Relaxed crystal structures

ScAl2N3 (P63/mmc), relaxed in r2SCAN:
{"group": "P6_3/mmc", "cell": {"a": 2.969, "c": 14.746}, "sites": [["Sc", "2a", 0, 0, 0], ["Al", "4f", "1/3", "2/3", 0.1672], ["N", "2b", 0, 0, 0.25], ["N", "4f", "1/3", "2/3", 0.5912]]}

ScAl2N3 (P63mc), relaxed in r2SCAN:
{"group": "P6_3mc", "cell": {"a": 3.142, "c": 15.496}, "sites": [["Sc", "2a", 0, 0, 0], ["Al", "2b", "1/3", "2/3", 0.6791], ["Al", "2b", "1/3", "2/3", 0.3404], ["N", "2b", "1/3", "2/3", 0.5599], ["N", "2b", "1/3", "2/3", 0.221], ["N", "2b", "1/3", "2/3", 0.8871]]}

ScAl2N3 (P3m1), relaxed in r2SCAN:
{"group": "P3m1", "cell": {"a": 3.131, "c": 98.927}, "sites": [["Sc", "1c", "2/3", "1/3", 0.0148], ["Sc", "1a", 0, 0, 0.0406], ["Sc", "1b", "1/3", "2/3", 0.0669], ["Sc", "1c", "2/3", "1/3", 0.0932], ["Sc", "1a", 0, 0, 0.1196], ["Sc", "1b", "1/3", "2/3", 0.1461], ["Sc", "1c", "2/3", "1/3", 0.1725], ["Sc", "1a", 0, 0, 0.1989], ["Sc", "1b", "1/3", "2/3", 0.2253], ["Sc", "1c", "2/3", "1/3", 0.2518], ["Sc", "1a", 0, 0, 0.2782], ["Sc", "1b", "1/3", "2/3", 0.3047], ["Sc", "1c", "2/3", "1/3", 0.3316], ["Al", "1b", "1/3", "2/3", 0.3616], ["Al", "1c", "2/3", "1/3", 0.3871], ["Al", "1a", 0, 0, 0.4125], ["Al", "1b", "1/3", "2/3", 0.4376], ["Al", "1a", 0, 0, 0.4628], ["Al", "1b", "1/3", "2/3", 0.4879], ["Al", "1a", 0, 0, 0.5131], ["Al", "1b", "1/3", "2/3", 0.5382], ["Al", "1a", 0, 0, 0.5634], ["Al", "1b", "1/3", "2/3", 0.5885], ["Al", "1a", 0, 0, 0.6136], ["Al", "1b", "1/3", "2/3", 0.6388], ["Al", "1a", 0, 0, 0.6639], ["Al", "1b", "1/3", "2/3", 0.6891], ["Al", "1a", 0, 0, 0.7142], ["Al", "1b", "1/3", "2/3", 0.7394], ["Al", "1a", 0, 0, 0.7645], ["Al", "1b", "1/3", "2/3", 0.7897], ["Al", "1a", 0, 0, 0.8148], ["Al", "1b", "1/3", "2/3", 0.8399], ["Al", "1a", 0, 0, 0.8651], ["Al", "1b", "1/3", "2/3", 0.8902], ["Al", "1a", 0, 0, 0.9154], ["Al", "1b", "1/3", "2/3", 0.9405], ["Al", "1a", 0, 0, 0.9657], ["Al", "1b", "1/3", "2/3", 0.9907], ["N", "1a", 0, 0, -0.0026], ["N", "1b", "1/3", "2/3", 0.0263], ["N", "1c", "2/3", "1/3", 0.0531], ["N", "1a", 0, 0, 0.0796], ["N", "1b", "1/3", "2/3", 0.106], ["N", "1c", "2/3", "1/3", 0.1325], ["N", "1a", 0, 0, 0.1589], ["N", "1b", "1/3", "2/3", 0.1853], ["N", "1c", "2/3", "1/3", 0.2117], ["N", "1a", 0, 0, 0.2381], ["N", "1b", "1/3", "2/3", 0.2646], ["N", "1c", "2/3", "1/3", 0.291], ["N", "1a", 0, 0, 0.3172], ["N", "1b", "1/3", "2/3", 0.3428], ["N", "1c", "2/3", "1/3", 0.3679], ["N", "1a", 0, 0, 0.3933], ["N", "1b", "1/3", "2/3", 0.4186], ["N", "1a", 0, 0, 0.4437], ["N", "1b", "1/3", "2/3", 0.4688], ["N", "1a", 0, 0, 0.494], ["N", "1b", "1/3", "2/3", 0.5191], ["N", "1a", 0, 0, 0.5443], ["N", "1b", "1/3", "2/3", 0.5694], ["N", "1a", 0, 0, 0.5946], ["N", "1b", "1/3", "2/3", 0.6197], ["N", "1a", 0, 0, 0.6448], ["N", "1b", "1/3", "2/3", 0.67], ["N", "1a", 0, 0, 0.6951], ["N", "1b", "1/3", "2/3", 0.7203], ["N", "1a", 0, 0, 0.7454], ["N", "1b", "1/3", "2/3", 0.7706], ["N", "1a", 0, 0, 0.7957], ["N", "1b", "1/3", "2/3", 0.8208], ["N", "1a", 0, 0, 0.846], ["N", "1b", "1/3", "2/3", 0.8711], ["N", "1a", 0, 0, 0.8963], ["N", "1b", "1/3", "2/3", 0.9214], ["N", "1a", 0, 0, 0.9466], ["N", "1b", "1/3", "2/3", 0.9717]]}

ScAl2N3 (Imm2), relaxed in r2SCAN:
{"group": "Imm2", "cell": {"a": 3.144, "b": 111.638, "c": 4.834}, "sites": [["Sc", "2a", 0, 0, 0], ["Sc", "4d", 0, 0.028, 0.0004], ["Sc", "4d", 0, 0.0558, 0.0035], ["Sc", "4d", 0, 0.0832, 0.0163], ["Sc", "4d", 0, 0.4292, 0.0029], ["Sc", "4d", 0, 0.4577, 0.9987], ["Sc", "4d", 0, 0.4859, 0.9987], ["Al", "4d", 0, 0.1003, 0.5326], ["Al", "4d", 0, 0.1331, 0.0353], ["Al", "4d", 0, 0.1491, 0.5352], ["Al", "4d", 0, 0.1814, 0.0352], ["Al", "4d", 0, 0.1976, 0.5352], ["Al", "4d", 0, 0.2298, 0.0352], ["Al", "4d", 0, 0.246, 0.5352], ["Al", "4d", 0, 0.2782, 0.0352], ["Al", "4d", 0, 0.2944, 0.5352], ["Al", "4d", 0, 0.3266, 0.0352], ["Al", "4d", 0, 0.3428, 0.5352], ["Al", "4d", 0, 0.3752, 0.0353], ["Al", "4d", 0, 0.3909, 0.5355], ["N", "2a", 0, 0, 0.4774], ["N", "4d", 0, 0.028, 0.477], ["N", "4d", 0, 0.056, 0.4735], ["N", "4d", 0, 0.0836, 0.459], ["N", "4d", 0, 0.1012, 0.923], ["N", "4d", 0, 0.1329, 0.4247], ["N", "4d", 0, 0.1492, 0.9246], ["N", "4d", 0, 0.1814, 0.4246], ["N", "4d", 0, 0.1976, 0.9246], ["N", "4d", 0, 0.2298, 0.4246], ["N", "4d", 0, 0.246, 0.9246], ["N", "4d", 0, 0.2782, 0.4246], ["N", "4d", 0, 0.2944, 0.9246], ["N", "4d", 0, 0.3266, 0.4246], ["N", "4d", 0, 0.3428, 0.9246], ["N", "4d", 0, 0.3748, 0.4245], ["N", "4d", 0, 0.3914, 0.9239], ["N", "4d", 0, 0.4295, 0.4754], ["N", "4d", 0, 0.4578, 0.4788], ["N", "4d", 0, 0.4859, 0.4789]]}

ScAl2N3 (Pnma), relaxed in r2SCAN:
{"group": "Pnma", "cell": {"a": 15.345, "b": 3.09, "c": 5.607}, "sites": [["Sc", "4c", 1.0086, 0.25, 0.2307], ["Al", "4c", 0.1301, 0.25, 0.579], ["Al", "4c", 0.2082, 0.25, 0.9862], ["N", "4c", 0.0804, 0.75, 0.4399], ["N", "4c", 0.0851, 0.25, 0.899], ["N", "4c", 0.2476, 0.25, 0.6407]]}

ScAl2N3 (Amm2), relaxed in r2SCAN:
{"group": "Amm2", "cell": {"a": 3.128, "b": 111.402, "c": 4.841}, "sites": [["Sc", "2a", 0, 0, 0], ["Sc", "4e", 0.5, 0.0141, 0.5013], ["Sc", "4d", 0, 0.0282, -0.0003], ["Sc", "4e", 0.5, 0.0421, 0.5017], ["Sc", "4d", 0, 0.0565, -0.0011], ["Sc", "4e", 0.5, 0.0702, 0.5059], ["Sc", "4d", 0, 0.0849, 0.0068], ["Al", "4e", 0.5, 0.096, 0.5454], ["Al", "4e", 0.5, 0.1124, 0.0416], ["Al", "4d", 0, 0.1203, 0.5447], ["Al", "4d", 0, 0.1367, 0.0435], ["Al", "4e", 0.5, 0.1447, 0.544], ["Al", "4e", 0.5, 0.161, 0.0438], ["Al", "4d", 0, 0.169, 0.5439], ["Al", "4d", 0, 0.1852, 0.0439], ["Al", "4e", 0.5, 0.1933, 0.5439], ["Al", "4e", 0.5, 0.2095, 0.0439], ["Al", "4d", 0, 0.2176, 0.5439], ["Al", "4d", 0, 0.2338, 0.0439], ["Al", "4e", 0.5, 0.2419, 0.5439], ["N", "2a", 0, 0, 0.4777], ["N", "4e", 0.5, 0.014, 0.9763], ["N", "4d", 0, 0.0282, 0.4782], ["N", "4e", 0.5, 0.0421, 0.9758], ["N", "4d", 0, 0.0566, 0.4792], ["N", "4e", 0.5, 0.0699, 0.9717], ["N", "4d", 0, 0.0856, 0.4718], ["N", "4e", 0.5, 0.0966, 0.9297], ["N", "4e", 0.5, 0.112, 0.4311], ["N", "4d", 0, 0.1206, 0.9324], ["N", "4d", 0, 0.1365, 0.4325], ["N", "4e", 0.5, 0.1448, 0.9326], ["N", "4e", 0.5, 0.1609, 0.4326], ["N", "4d", 0, 0.169, 0.9326], ["N", "4d", 0, 0.1852, 0.4326], ["N", "4e", 0.5, 0.1933, 0.9326], ["N", "4e", 0.5, 0.2095, 0.4326], ["N", "4d", 0, 0.2176, 0.9326], ["N", "4d", 0, 0.2338, 0.4326], ["N", "4e", 0.5, 0.2419, 0.9326]]}

ScAl2N3 (I4cm), relaxed in r2SCAN:
{"group": "I4cm", "cell": {"a": 10.541, "c": 4.916}, "sites": [["Sc", "8c", 0.1079, 0.6079, 0.01], ["Al", "16d", 0.2962, 0.5837, 0.5462], ["N", "8c", 0.1133, 0.6133, 0.4716], ["N", "16d", 0.3024, 0.5848, 0.9263]]}

ScAl2N3 (Pmn21), relaxed in r2SCAN:
{"group": "Pmn2_1", "cell": {"a": 3.111, "b": 56.242, "c": 4.45}, "sites": [["Sc", "2a", 0.5, 0.0143, 0.0191], ["Sc", "2a", 0, 0.0426, 0.519], ["Sc", "2a", 0.5, 0.0713, 0.0187], ["Sc", "2a", 0, 0.0994, 0.5175], ["Sc", "2a", 0.5, 0.1287, 0.0145], ["Sc", "2a", 0, 0.1557, 0.5], ["Al", "2a", 0, 0.1871, 0.919], ["Al", "2a", 0.5, 0.2133, 0.4153], ["Al", "2a", 0, 0.241, 0.9131], ["Al", "2a", 0.5, 0.2681, 0.4139], ["Al", "2a", 0, 0.2954, 0.9138], ["Al", "2a", 0.5, 0.3227, 0.4138], ["Al", "2a", 0, 0.35, 0.9137], ["Al", "2a", 0.5, 0.3773, 0.4137], ["Al", "2a", 0, 0.4045, 0.9137], ["Al", "2a", 0.5, 0.4318, 0.4136], ["Al", "2a", 0, 0.4591, 0.9136], ["Al", "2a", 0.5, 0.4864, 0.4136], ["N", "2a", 0.5, 0.0143, 0.5193], ["N", "2a", 0, 0.0426, 0.0193], ["N", "2a", 0.5, 0.0714, 0.5194], ["N", "2a", 0, 0.0995, 0.02], ["N", "2a", 0.5, 0.1286, 0.5206], ["N", "2a", 0, 0.1553, 0.0389], ["N", "2a", 0.5, 0.1862, 0.6568], ["N", "2a", 0, 0.2137, 0.1682], ["N", "2a", 0.5, 0.2409, 0.6656], ["N", "2a", 0, 0.2681, 0.1655], ["N", "2a", 0.5, 0.2954, 0.6654], ["N", "2a", 0, 0.3227, 0.1654], ["N", "2a", 0.5, 0.35, 0.6653], ["N", "2a", 0, 0.3773, 0.1653], ["N", "2a", 0.5, 0.4045, 0.6653], ["N", "2a", 0, 0.4318, 0.1653], ["N", "2a", 0.5, 0.4591, 0.6653], ["N", "2a", 0, 0.4864, 0.1652]]}

ScAl2N3 (P3m1), relaxed in r2SCAN:
{"group": "P3m1", "cell": {"a": 3.131, "c": 45.832}, "sites": [["Sc", "1c", "2/3", "1/3", 0.0375], ["Sc", "1a", 0, 0, 0.0938], ["Sc", "1b", "1/3", "2/3", 0.1508], ["Sc", "1c", "2/3", "1/3", 0.2078], ["Sc", "1a", 0, 0, 0.265], ["Sc", "1b", "1/3", "2/3", 0.3229], ["Al", "1a", 0, 0, 0.3869], ["Al", "1b", "1/3", "2/3", 0.4414], ["Al", "1a", 0, 0, 0.4958], ["Al", "1b", "1/3", "2/3", 0.5503], ["Al", "1a", 0, 0, 0.6047], ["Al", "1b", "1/3", "2/3", 0.6591], ["Al", "1a", 0, 0, 0.7135], ["Al", "1b", "1/3", "2/3", 0.768], ["Al", "1a", 0, 0, 0.8224], ["Al", "1b", "1/3", "2/3", 0.8768], ["Al", "1a", 0, 0, 0.9312], ["Al", "1b", "1/3", "2/3", 0.9855], ["N", "1a", 0, 0, 0.0005], ["N", "1b", "1/3", "2/3", 0.0622], ["N", "1c", "2/3", "1/3", 0.1198], ["N", "1a", 0, 0, 0.177], ["N", "1b", "1/3", "2/3", 0.234], ["N", "1c", "2/3", "1/3", 0.291], ["N", "1a", 0, 0, 0.3463], ["N", "1b", "1/3", "2/3", 0.4004], ["N", "1a", 0, 0, 0.4549], ["N", "1b", "1/3", "2/3", 0.5093], ["N", "1a", 0, 0, 0.5637], ["N", "1b", "1/3", "2/3", 0.6182], ["N", "1a", 0, 0, 0.6726], ["N", "1b", "1/3", "2/3", 0.727], ["N", "1a", 0, 0, 0.7814], ["N", "1b", "1/3", "2/3", 0.8359], ["N", "1a", 0, 0, 0.8903], ["N", "1b", "1/3", "2/3", 0.9446]]}

ScAl2N3 (Pmn21), relaxed in r2SCAN:
{"group": "Pmn2_1", "cell": {"a": 3.126, "b": 34.32, "c": 4.847}, "sites": [["Sc", "2a", 0, 0.0224, -0.0014], ["Sc", "2a", 0, 0.1134, -0.0061], ["Sc", "2a", 0, 0.8386, 0.9923], ["Sc", "2a", 0, 0.9309, 1], ["Al", "2a", 0, 0.1973, 0.954], ["Al", "2a", 0, 0.2504, 0.4577], ["Al", "2a", 0, 0.3553, 0.9553], ["Al", "2a", 0, 0.4081, 0.4554], ["Al", "2a", 0, 0.5131, 0.9554], ["Al", "2a", 0, 0.5658, 0.4554], ["Al", "2a", 0, 0.6706, 0.9557], ["Al", "2a", 0, 0.7238, 0.4546], ["N", "2a", 0, 0.022, 0.5222], ["N", "2a", 0, 0.1127, 0.527], ["N", "2a", 0, 0.1994, 0.5701], ["N", "2a", 0, 0.2494, 0.0686], ["N", "2a", 0, 0.3557, 0.5671], ["N", "2a", 0, 0.4079, 0.0671], ["N", "2a", 0, 0.5132, 0.5671], ["N", "2a", 0, 0.5656, 0.0671], ["N", "2a", 0, 0.6712, 0.5672], ["N", "2a", 0, 0.7229, 0.0673], ["N", "2a", 0, 0.8364, 0.528], ["N", "2a", 0, 0.9303, 0.5205]]}
